Relaxed structures: P-4m2 InGaAs2(100) [zincblende (110)] on F-43m GaAs(110)

1 cell of InGaAs2(100) on 1 of GaAs(110), with [010] along [1-10]; the film is strained by −3.2% and −4.7% in the plane and +3.2% along its normal. The learned potential PET-MAD placed the film on the substrate, for up to three pairs of terminations. DFT then relaxed up to 6 Å on each side of the interface, with the rest of the substrate held and the rest of the film rigid, and the same atoms of each slab alone.

The strained slab of P-4m2 InGaAs2(100) [zincblende (110)] alone (12 As, 6 Ga and 6 In atoms), relaxed in r2SCAN+rVV10:
24
Lattice="3.9949 0 0 0 5.6497 0 0 0 38.4" pbc="T T F"
As 0.005 1.271 7.192
Ga 2.003 2.36 8.022
In 0.006 5.637 9.511
As 2.004 4.024 9.77
As 0.006 1.37 11.759
Ga 2.003 2.738 11.862
As 2.004 4.004 13.944
In 0.006 5.596 13.943
As 0.007 1.405 16.073
Ga 2.004 2.759 16.073
As 2.004 4.004 18.203
In 0.006 5.596 18.202
As 0.007 1.405 20.332
Ga 2.004 2.759 20.332
As 2.004 4.004 22.462
In 0.006 5.596 22.461
As 0.007 1.405 24.591
Ga 2.004 2.759 24.591
As 2.006 3.975 26.732
In 0.007 5.58 26.699
As 0.01 1.408 28.834
Ga 2.008 2.777 28.914
In 0.001 5.169 30.561
As 2 3.723 31.201

The interface (24 As, 18 Ga and 6 In atoms), relaxed in r2SCAN+rVV10:
48
Lattice="3.9949 0 0 0 5.6497 0 0 0 61.44" pbc="T T F"
As 3.987 1.229 6.679
Ga 1.99 2.421 7.349
Ga 3.994 0.015 8.833
As 1.995 4.246 8.933
As 3.994 1.387 10.899
Ga 1.997 2.811 10.93
Ga 0 0 12.912
As 1.998 4.237 12.912
As 0 1.412 14.91
Ga 1.998 2.825 14.91
Ga 0 0 16.907
As 1.998 4.237 16.907
As 0 1.412 18.904
Ga 1.998 2.825 18.904
Ga 0 0 20.902
As 1.998 4.237 20.902
As 0 1.412 22.899
Ga 1.998 2.825 22.899
Ga 0 0.006 24.905
As 1.998 4.244 24.879
As 0.002 1.419 26.911
Ga 2 2.821 26.852
As 2.002 4.249 28.814
Ga 0.004 5.628 28.899
As 0.008 1.189 31.025
In 2.004 2.793 30.957
As 2.004 4.237 33.105
Ga 0.006 5.588 33.139
In 2.008 2.778 35.235
As 0.01 1.183 35.254
As 2.008 4.23 37.369
Ga 0.011 5.583 37.37
As 0.011 1.179 39.5
In 2.007 2.771 39.498
As 2.008 4.23 41.628
Ga 0.011 5.583 41.629
As 0.011 1.179 43.759
In 2.007 2.771 43.758
As 2.008 4.23 45.887
Ga 0.011 5.583 45.888
As 0.011 1.179 48.018
In 2.007 2.771 48.017
Ga 0.013 5.559 50.101
As 2.011 4.193 50.189
As 0.013 1.193 52.186
In 2.012 2.809 52.439
Ga 0.005 5.188 53.94
As 2.004 4.096 54.761

The strained slab of P-4m2 InGaAs2(100) [zincblende (110)] alone (12 As, 6 Ga and 6 In atoms), relaxed in r2SCAN+rVV10:
24
Lattice="3.9949 0 0 0 5.6497 0 0 0 38.4" pbc="T T F"
As 0.008 0.903 7.187
In 2.006 2.353 7.819
Ga 0.01 5.612 9.472
As 2.007 4.233 9.559
As 0.011 1.143 11.66
In 2.008 2.753 11.695
As 2.008 4.23 13.809
Ga 0.011 5.583 13.809
As 0.011 1.179 15.939
In 2.007 2.771 15.938
As 2.008 4.23 18.067
Ga 0.011 5.583 18.068
As 0.011 1.179 20.198
In 2.007 2.771 20.197
As 2.008 4.23 22.326
Ga 0.011 5.583 22.327
As 0.011 1.179 24.457
In 2.007 2.771 24.456
Ga 0.013 5.559 26.54
As 2.011 4.193 26.628
As 0.013 1.193 28.626
In 2.012 2.809 28.878
Ga 0.005 5.188 30.379
As 2.004 4.096 31.2
